Relaxed structures from a DFT study of CF3 adsorbed on Si(100)-(2×1), with one OH and one H on each dimer, and every OH on the same side of the row

They can include metastable forms and reference structures, such as a clean host or a free molecule. Learned potentials proposed many of the starting structures, and made any amorphous part.

A slab (CF3H24O4Si56, net moment 1 μB), relaxed in r2SCAN+rVV10 with the first 32 atoms held:
88
Lattice="10.8715 0 0 0 10.8715 0 0 0 28" pbc="T T F"
H 0.806 0.806 5.006
H 6.239 0.804 5
H 1.912 1.912 5.006
H 7.35 1.914 5
H 3.524 3.524 5.006
H 8.957 3.522 5
H 4.63 4.63 5.006
H 10.068 4.632 5
H 0.804 6.239 5
H 6.242 6.242 5.006
H 7.348 7.348 5.006
H 1.914 7.35 5
H 3.522 8.957 5
H 8.959 8.959 5.006
H 4.632 10.068 5
H 10.066 10.066 5.006
Si 0 0 5.928
Si 5.436 0 5.928
Si 2.718 2.718 5.928
Si 8.154 2.718 5.928
Si 0 5.436 5.928
Si 5.436 5.436 5.928
Si 2.718 8.154 5.928
Si 8.154 8.154 5.928
Si 4.077 1.359 7.287
Si 9.513 1.359 7.287
Si 1.359 4.077 7.287
Si 6.795 4.077 7.287
Si 4.077 6.795 7.287
Si 9.513 6.795 7.287
Si 1.359 9.513 7.287
Si 6.795 9.513 7.287
Si 8.132 0.023 8.643
Si 5.457 2.7 8.646
Si 10.862 2.739 8.641
Si 8.165 5.42 8.643
Si 2.693 5.461 8.648
Si 0.026 8.13 8.647
Si 5.417 8.161 8.639
Si 2.732 10.861 8.642
Si 1.371 1.377 9.948
Si 4.075 4.082 9.93
Si 6.774 6.777 9.947
Si 9.514 9.511 9.919
Si 9.525 4.09 10.048
Si 4.065 9.498 10.042
Si 6.796 1.365 10.077
Si 1.36 6.792 10.093
Si 8.164 8.133 11.233
Si 0.008 10.868 11.24
Si 2.75 2.733 11.283
Si 5.417 5.407 11.293
Si 8.187 2.735 11.442
Si 5.429 10.835 11.425
Si 10.86 5.428 11.482
Si 2.726 8.163 11.475
Si 9.58 1.297 12.706
Si 4.016 1.359 12.706
Si 1.406 3.986 12.749
Si 6.783 4.146 12.727
Si 9.442 6.867 12.742
Si 6.861 9.436 12.68
Si 1.28 9.576 12.731
Si 4.161 6.755 12.758
Si 2.217 0.483 13.946
Si 5.317 2.821 13.93
Si 10.328 8.694 13.93
Si 8.617 10.389 13.908
Si 0.488 2.177 13.97
Si 2.62 5.525 14.043
Si 7.654 5.954 13.969
Si 5.953 7.686 13.973
O 1.418 6.554 14.549
H 5.807 2.321 15.244
H 2.59 0.119 15.346
H 8.026 5.577 15.365
H 1.58 7.048 15.359
H 10.618 8.424 15.371
O 8.064 10.756 15.438
O 10.815 2.498 15.509
O 5.467 8.164 15.485
C 3.278 4.909 15.799
H 8.593 0.514 15.938
H 6.015 8.833 15.908
F 4.614 4.938 15.98
H 0.593 2.873 16.112
F 2.875 3.637 16.108
F 2.758 5.696 16.779

A slab (CF3H24O4Si56, net moment 1 μB), relaxed in r2SCAN+rVV10 with the first 32 atoms held:
88
Lattice="10.8715 0 0 0 10.8715 0 0 0 28" pbc="T T F"
H 0.806 0.806 5.006
H 6.239 0.804 5
H 1.912 1.912 5.006
H 7.35 1.914 5
H 3.524 3.524 5.006
H 8.957 3.522 5
H 4.63 4.63 5.006
H 10.068 4.632 5
H 0.804 6.239 5
H 6.242 6.242 5.006
H 7.348 7.348 5.006
H 1.914 7.35 5
H 3.522 8.957 5
H 8.959 8.959 5.006
H 4.632 10.068 5
H 10.066 10.066 5.006
Si 0 0 5.928
Si 5.436 0 5.928
Si 2.718 2.718 5.928
Si 8.154 2.718 5.928
Si 0 5.436 5.928
Si 5.436 5.436 5.928
Si 2.718 8.154 5.928
Si 8.154 8.154 5.928
Si 4.077 1.359 7.287
Si 9.513 1.359 7.287
Si 1.359 4.077 7.287
Si 6.795 4.077 7.287
Si 4.077 6.795 7.287
Si 9.513 6.795 7.287
Si 1.359 9.513 7.287
Si 6.795 9.513 7.287
Si 8.132 0.024 8.643
Si 5.459 2.702 8.644
Si 10.848 2.74 8.643
Si 8.17 5.413 8.644
Si 2.696 5.461 8.644
Si 0.027 8.135 8.643
Si 5.412 8.175 8.644
Si 2.738 10.845 8.643
Si 1.353 1.351 9.919
Si 4.082 4.087 9.925
Si 6.784 6.788 9.926
Si 9.518 9.517 9.919
Si 6.797 1.363 10.076
Si 9.51 4.076 10.076
Si 1.367 6.803 10.082
Si 4.072 9.506 10.082
Si 2.737 2.696 11.219
Si 8.174 8.133 11.221
Si 5.428 5.441 11.272
Si 0.001 10.868 11.257
Si 8.157 2.716 11.48
Si 0.006 5.437 11.461
Si 2.726 8.148 11.502
Si 5.438 10.867 11.463
Si 9.575 1.289 12.746
Si 4.015 1.418 12.72
Si 1.435 3.99 12.673
Si 6.732 4.143 12.733
Si 9.455 6.857 12.723
Si 6.872 9.425 12.677
Si 1.293 9.583 12.742
Si 4.141 6.723 12.79
Si 2.213 0.52 13.936
Si 0.506 2.234 13.938
Si 4.941 3.207 13.936
Si 3.193 4.881 13.95
Si 7.665 5.935 13.94
Si 10.363 8.657 13.939
Si 8.631 10.346 13.932
Si 5.971 7.663 13.956
H 2.578 0.19 15.346
H 5.295 2.835 15.34
H 8.04 5.574 15.341
H 10.701 8.29 15.349
O 0.05 2.686 15.472
O 2.571 5.121 15.478
O 5.585 8.142 15.503
O 8.035 10.666 15.459
F 2.694 8.251 15.691
H 0.613 3.354 15.879
H 6.149 8.835 15.865
H 8.568 0.367 16.018
H 3.12 5.593 16.112
C 2.907 8.34 16.988
F 3.64 9.384 17.302
F 3.441 7.218 17.46

A slab (CF3H24O4Si56, net moment 1 μB), relaxed in r2SCAN+rVV10 with the first 32 atoms held:
88
Lattice="10.8715 0 0 0 10.8715 0 0 0 28" pbc="T T F"
H 0.806 0.806 5.006
H 6.239 0.804 5
H 1.912 1.912 5.006
H 7.35 1.914 5
H 3.524 3.524 5.006
H 8.957 3.522 5
H 4.63 4.63 5.006
H 10.068 4.632 5
H 0.804 6.239 5
H 6.242 6.242 5.006
H 7.348 7.348 5.006
H 1.914 7.35 5
H 3.522 8.957 5
H 8.959 8.959 5.006
H 4.632 10.068 5
H 10.066 10.066 5.006
Si 0 0 5.928
Si 5.436 0 5.928
Si 2.718 2.718 5.928
Si 8.154 2.718 5.928
Si 0 5.436 5.928
Si 5.436 5.436 5.928
Si 2.718 8.154 5.928
Si 8.154 8.154 5.928
Si 4.077 1.359 7.287
Si 9.513 1.359 7.287
Si 1.359 4.077 7.287
Si 6.795 4.077 7.287
Si 4.077 6.795 7.287
Si 9.513 6.795 7.287
Si 1.359 9.513 7.287
Si 6.795 9.513 7.287
Si 8.139 0.001 8.642
Si 5.45 2.711 8.641
Si 10.848 2.743 8.645
Si 8.175 5.417 8.647
Si 2.715 5.451 8.643
Si 0.007 8.137 8.639
Si 5.41 8.18 8.648
Si 2.741 10.85 8.643
Si 1.36 1.359 9.919
Si 6.792 6.8 9.929
Si 6.79 1.351 10.032
Si 4.101 4.098 9.962
Si 1.362 6.799 10.035
Si 9.492 9.484 9.958
Si 9.513 4.083 10.082
Si 4.073 9.514 10.087
Si 2.725 2.717 11.242
Si 0.01 10.852 11.232
Si 5.476 5.467 11.303
Si 8.126 8.114 11.308
Si 8.137 2.686 11.43
Si 0.03 5.46 11.447
Si 5.445 0.024 11.455
Si 2.685 8.147 11.456
Si 9.584 1.284 12.681
Si 4.008 1.428 12.723
Si 1.42 4.005 12.713
Si 6.74 4.095 12.733
Si 4.088 6.723 12.726
Si 6.865 9.492 12.735
Si 1.285 9.578 12.735
Si 9.492 6.862 12.753
Si 2.203 0.514 13.922
Si 0.492 2.199 13.918
Si 4.93 3.209 13.954
H 9.504 4.096 13.999
Si 3.197 4.906 13.963
Si 8.445 5.14 13.962
Si 5.352 8.223 13.995
Si 10.37 8.679 13.978
Si 8.661 10.409 13.966
O 4.215 9.21 14.705
C 6.253 7.288 15.338
H 4.537 9.911 15.28
H 2.501 0.238 15.358
H 5.287 2.837 15.356
H 10.748 8.316 15.375
O 8.167 0.024 15.473
O 10.861 2.488 15.48
O 2.653 5.236 15.499
F 8.145 5.402 15.518
H 8.732 0.673 15.906
H 0.487 3.144 15.978
H 3.288 5.656 16.088
F 5.609 6.348 16.058
F 7.194 7.849 16.092
